Relaxed crystal structures

CaC2 (P63/mmc), relaxed in HSE06+D3:
{"group": "P6_3/mmc", "cell": {"a": 4.526, "c": 6.332}, "sites": [["Ca", "2c", "1/3", "2/3", 0.25], ["C", "4f", "1/3", "2/3", 0.6515]]}

CaSi2 (P63/mmc), relaxed in HSE06+D3:
{"group": "P6_3/mmc", "cell": {"a": 3.745, "c": 10.561}, "sites": [["Ca", "2c", "1/3", "2/3", 0.25], ["Si", "4f", "1/3", "2/3", 0.5451]]}

LaF2 (P63/mmc), relaxed in HSE06+D3:
{"group": "P6_3/mmc", "cell": {"a": 3.92, "c": 7.436}, "sites": [["La", "2c", "1/3", "2/3", 0.25], ["F", "4f", "1/3", "2/3", 0.585]]}

SrF2 (P63/mmc), relaxed in HSE06+D3:
{"group": "P6_3/mmc", "cell": {"a": 3.864, "c": 7.435}, "sites": [["Sr", "2c", "1/3", "2/3", 0.25], ["F", "4f", "1/3", "2/3", 0.5907]]}
